Relaxed surfaces of HoZnPO (R-3m)

Miller indices refer to the conventional cell with roughly a = 3.9 Å, c = 30.1 Å. A slab's termination, or an adsorbate's site, needn't be the most stable one. Unless it was free, the lattice is the bulk crystal's, which may come from another functional.

A (0001) slab (4 Ho, 4 O, 4 P and 4 Zn atoms), relaxed in r2SCAN+rVV10:
16
Lattice="3.8418 0 0 -1.9209 3.3271 0 0 0 33.5723" pbc="T T F"
Zn 0 0 7.919
P 0 2.218 8.349
Ho 1.921 1.109 10.4
O 0 0 10.95
O 1.921 1.109 12.624
Ho 0 0 13.174
P 0 2.218 15.134
Zn 1.921 1.109 15.903
Zn 0 2.218 17.669
P 1.921 1.109 18.439
Ho 0 0 20.398
O 0 2.218 20.949
O 0 0 22.623
Ho 0 2.218 23.172
P 1.921 1.109 25.223
Zn 0 0 25.653

A (10-14) slab (8 Ho, 8 O, 8 P and 8 Zn atoms), relaxed in r2SCAN+rVV10:
32
Lattice="3.8418 0 0 0 10.9396 0 0 0 26.1942" pbc="T T F"
Zn 0 5.382 7.995
O 0 10.786 7.968
P 1.921 6.683 8.123
P 0 3.064 8.414
Ho 1.921 0.752 8.554
Ho 0 8.817 8.803
Zn 1.921 3.947 9.392
O 1.921 9.705 9.56
Zn 1.921 6.701 10.54
O 1.921 1.222 10.76
P 0 7.836 11.433
Ho 0 2.171 11.503
P 1.921 4.435 11.67
Ho 1.921 10.112 11.724
Zn 0 5.567 12.416
O 0 0.136 12.46
O 0 2.562 13.734
Zn 0 8.07 13.779
Ho 1.921 3.525 14.47
P 1.921 9.203 14.524
Ho 0 0.527 14.691
P 0 5.802 14.761
O 1.921 1.476 15.434
Zn 1.921 6.937 15.654
O 1.921 3.933 16.634
Zn 1.921 9.691 16.803
Ho 0 4.821 17.391
Ho 1.921 1.946 17.64
P 0 10.574 17.78
P 1.921 6.955 18.071
O 0 2.852 18.226
Zn 0 8.256 18.2

A (0001) slab (6 Ho, 6 O, 6 P and 6 Zn atoms), relaxed in r2SCAN+rVV10 with the first 10 atoms held:
24
Lattice="3.8418 0 0 -1.9209 3.3271 0 0 0 43.5721" pbc="T T F"
Zn 1.921 1.109 15.903
Zn 0 2.218 17.67
P 1.921 1.109 18.437
Ho 0 0 20.399
O 0 2.218 20.951
O 0 0 22.621
Ho 0 2.218 23.173
P 1.921 1.109 25.135
Zn 0 0 25.902
Zn 1.921 1.109 27.67
Zn 0 0 7.919
P 0 2.218 8.349
Ho 1.921 1.109 10.4
O 0 0 10.95
O 1.921 1.109 12.624
Ho 0 0 13.174
P 0 2.218 15.134
P 0 0 28.438
Ho 0 2.218 30.398
O 1.921 1.109 30.948
O 0 2.218 32.622
Ho 1.921 1.109 33.172
P 0 0 35.223
Zn 0 2.218 35.653
